Relaxed structures from a DFT study of the aqueous cleavage of the Ge-O bond of Ge(OH)3-OGeH3 (a cluster model of GeO2) by H3PO4; 3 further explicit waters

They can include metastable forms and fragments. Learned potentials proposed many of the starting structures.

The reactants' complex (2 Ge, 15 H, 11 O and 1 P atoms, singlet), relaxed in B3LYP-D4 in a continuum of water:
29
pbc="F F F"
O 0.408 -2.183 2.914
Ge 0.486 -1.086 1.525
O -0.99 -1.128 0.525
O 1.911 -1.636 0.649
O 0.605 0.602 2.058
Ge 1.159 1.265 3.69
O -0.287 1.411 -1.883
P -1.013 2.196 -0.716
O 0.132 2.475 0.32
O -2.042 1.193 -0.069
O -1.681 3.442 -1.146
O 1.712 -0.546 -1.828
O -0.513 -2.151 -1.919
O -1.717 -0.147 -3.348
H -0.314 -1.965 3.527
H -0.856 -1.605 -0.341
H 1.156 0.263 -1.823
H 1.085 2.778 3.471
H 2.584 0.744 3.915
H 0.16 0.745 4.731
H -0.901 0.862 -2.492
H 0.343 1.727 0.972
H -1.665 0.286 0.173
H 1.95 -1.234 -0.256
H 2.438 -0.379 -2.448
H 0.391 -1.772 -2.023
H -0.435 -3.102 -2.09
H -2.667 -0.067 -3.166
H -1.437 -0.992 -2.921

The products' complex (2 Ge, 15 H, 11 O and 1 P atoms, singlet), relaxed in B3LYP-D4 in a continuum of water:
29
pbc="F F F"
O 1.282 -0.469 -1.6
Ge 0.437 -1.739 -0.726
O 1.44 -2.718 0.329
O -0.416 -2.799 -1.866
O 0.95 1.856 -0.302
Ge 1.682 3.452 -0.845
O -1.949 0.677 1.754
P -1.899 0.086 0.392
O -3.275 -0.497 -0.053
O -1.499 1.105 -0.739
O -0.852 -1.09 0.347
O 2.213 -1.183 2.392
O 0.736 1.154 2.321
O -3.119 -2.145 -2.017
H 1.252 0.406 -1.122
H 0.901 1.802 3.023
H 0.008 -2.847 -2.739
H 1.398 3.463 -2.35
H 3.179 3.392 -0.512
H 0.952 4.565 -0.081
H 1.003 1.697 0.676
H 1.752 -2.179 1.114
H 1.665 -0.361 2.404
H -0.242 1.027 2.289
H 2.041 -1.612 3.245
H -0.571 1.498 -0.615
H -3.245 -1.153 -0.844
H -3.644 -2.945 -1.856
H -2.179 -2.443 -2.017

An intermediate (2 Ge, 15 H, 11 O and 1 P atoms, singlet), relaxed in B3LYP-D4 in a continuum of water:
29
pbc="F F F"
O -1.479 -0.645 -2.236
Ge -0.267 0.407 -1.401
O 0.586 1.017 -2.924
O -0.65 2.092 -0.874
O 1.158 -0.419 -0.663
Ge 2.917 0.016 -0.954
O 0.338 -1.576 1.416
P -1.146 -1.077 1.39
O -1.511 -0.501 2.778
O -2.111 -2.286 1.244
O -1.305 -0.077 0.263
O -2.325 -2.991 -1.192
O -0.065 1.405 3.563
O 0.878 2.629 1.372
H -1.345 -0.613 -3.197
H 0.283 1.877 2.753
H -0.346 2.715 -1.555
H 3.296 -0.481 -2.354
H 3.633 -0.754 0.164
H 3.041 1.538 -0.803
H 0.831 -1.177 0.603
H 0.923 0.292 -3.471
H -1.995 -2.169 -1.644
H -0.572 2.068 4.057
H -1.695 -3.689 -1.43
H -2.204 -2.634 0.272
H -0.924 0.298 3.117
H 0.309 2.46 0.583
H 1.746 2.273 1.126

An intermediate (2 Ge, 15 H, 11 O and 1 P atoms, singlet), relaxed in B3LYP-D4 in a continuum of water:
29
pbc="F F F"
O 0.114 -0.004 -2.631
Ge 0.753 -0.827 -1.176
O 2.472 -1.268 -0.937
O 0.152 -2.491 -1.713
O 1.388 0.989 -0.523
Ge 2.67 1.253 0.805
O -1.484 0.078 2.281
P -1.635 -0.462 0.816
O -2.508 -1.74 1.038
O -2.219 0.53 -0.134
O -0.219 -0.954 0.367
O -0.627 2.668 -0.301
O -0.543 2.492 2.443
O -2.119 -3.512 -0.764
H 0.371 0.931 -2.667
H -0.51 2.752 1.493
H 0.342 -2.661 -2.648
H 4.014 1.139 0.086
H 2.426 0.169 1.856
H 2.359 2.668 1.305
H 0.657 1.678 -0.478
H 2.59 -2.221 -1.083
H -0.821 3.341 -0.97
H -1.102 1.02 2.364
H 0.381 2.496 2.738
H -1.338 1.976 -0.357
H -2.385 -2.479 0.33
H -1.915 -4.379 -0.382
H -1.262 -3.184 -1.159
